Relaxed surfaces of YRu2Ge2 (I4/mmm)

Miller indices refer to the conventional cell with roughly a = 4.2 Å, c = 9.8 Å. A slab's termination, or an adsorbate's site, needn't be the most stable one. Unless it was free, the lattice is the bulk crystal's, which may come from another functional.

A (103) slab (8 Ge, 8 Ru and 4 Y atoms), relaxed in RPBE:
20
Lattice="4.2925 0 0 -2.1463 8.1369 0 0 0 24.4858" pbc="T T F"
Ru 2.146 1.532 7.792
Ge 0 7.239 7.971
Ge 0 2.375 8.44
Y 2.146 4.785 8.661
Ru 2.146 8 8.943
Ru 0 6.246 10.228
Y 2.146 1.321 10.729
Ge 0 3.813 10.66
Ge 2.146 7.015 11.2
Ru 2.146 4.583 11.589
Ru 0 2.844 12.897
Ge 0 0.412 13.286
Ge 2.146 3.614 13.825
Y 0 6.106 13.757
Ru 2.146 1.181 14.257
Ru 2.146 7.564 15.543
Y 0 2.642 15.825
Ge 2.146 5.051 16.045
Ge 2.146 0.187 16.514
Ru 0 5.895 16.694

A (103) slab with O added as an adsorbate (16 Ge, 1 O, 16 Ru and 8 Y atoms), relaxed in RPBE with the first 20 atoms held:
41
Lattice="2.1463 8.1369 0 -8.5851 0 0 0 0 24.4858" pbc="T T F"
Ru -6.439 1.532 6.542
Ru -2.146 1.532 6.542
Ge -4.293 7.239 6.721
Ge 0 7.239 6.721
Ge -4.293 2.375 7.19
Ge 0 2.375 7.19
Y -6.439 4.785 7.411
Y -2.146 4.785 7.411
Ru -6.439 8 7.693
Ru -2.146 8 7.693
Ru -4.293 6.246 8.978
Ru 0 6.246 8.978
Ge -4.293 3.813 9.41
Ge 0 3.813 9.41
Y -6.439 1.321 9.479
Y -2.146 1.321 9.479
Ge -6.439 7.015 9.95
Ge -2.146 7.015 9.95
Ru -6.439 4.583 10.339
Ru -2.146 4.583 10.339
Ru -4.283 2.852 11.64
Ru -0.005 2.857 11.643
Ge -4.24 0.426 12.012
Ge -0.052 0.43 11.995
Y -4.27 6.115 12.475
Y -0.014 6.088 12.457
Ge -6.433 3.597 12.558
Ge -2.147 3.61 12.607
Ru -6.44 1.136 12.803
Ru -2.143 1.206 13.015
Ru -6.459 7.639 14.261
Ru -2.131 7.603 14.274
Ge -6.431 5.181 14.729
Y -4.558 2.647 14.829
Y 0.289 2.661 14.834
Ge -2.147 5.06 14.796
Ge -6.436 0.222 15.142
Ge -2.151 0.256 15.268
Ru -4.281 5.944 15.411
Ru -0.008 5.956 15.378
O -6.427 2.06 15.886

A (103) slab (16 Ge, 16 Ru and 8 Y atoms), relaxed in RPBE with the first 20 atoms held:
40
Lattice="2.1463 8.1369 0 -8.5851 0 0 0 0 24.4858" pbc="T T F"
Ru -6.439 1.532 6.542
Ru -2.146 1.532 6.542
Ge -4.293 7.239 6.721
Ge 0 7.239 6.721
Ge -4.293 2.375 7.19
Ge 0 2.375 7.19
Y -6.439 4.785 7.411
Y -2.146 4.785 7.411
Ru -6.439 8 7.693
Ru -2.146 8 7.693
Ru -4.293 6.246 8.978
Ru 0 6.246 8.978
Ge -4.293 3.813 9.41
Ge 0 3.813 9.41
Y -6.439 1.321 9.479
Y -2.146 1.321 9.479
Ge -6.439 7.015 9.95
Ge -2.146 7.015 9.95
Ru -6.439 4.583 10.339
Ru -2.146 4.583 10.339
Ru -4.295 2.842 11.644
Ru -0.003 2.843 11.645
Ge -4.296 0.409 12.033
Ge -0.002 0.41 12.033
Y -4.295 6.104 12.499
Y -0.003 6.103 12.501
Ge -6.441 3.612 12.573
Ge -2.149 3.611 12.573
Ru -6.442 1.181 13.006
Ru -2.149 1.178 13.003
Ru -6.442 7.562 14.288
Ru -2.151 7.563 14.289
Y -4.294 2.632 14.574
Y -0.001 2.635 14.576
Ge -2.151 5.048 14.789
Ge -6.442 5.05 14.792
Ge -6.444 0.188 15.262
Ge -2.15 0.185 15.26
Ru -4.297 5.894 15.439
Ru -0.005 5.892 15.438
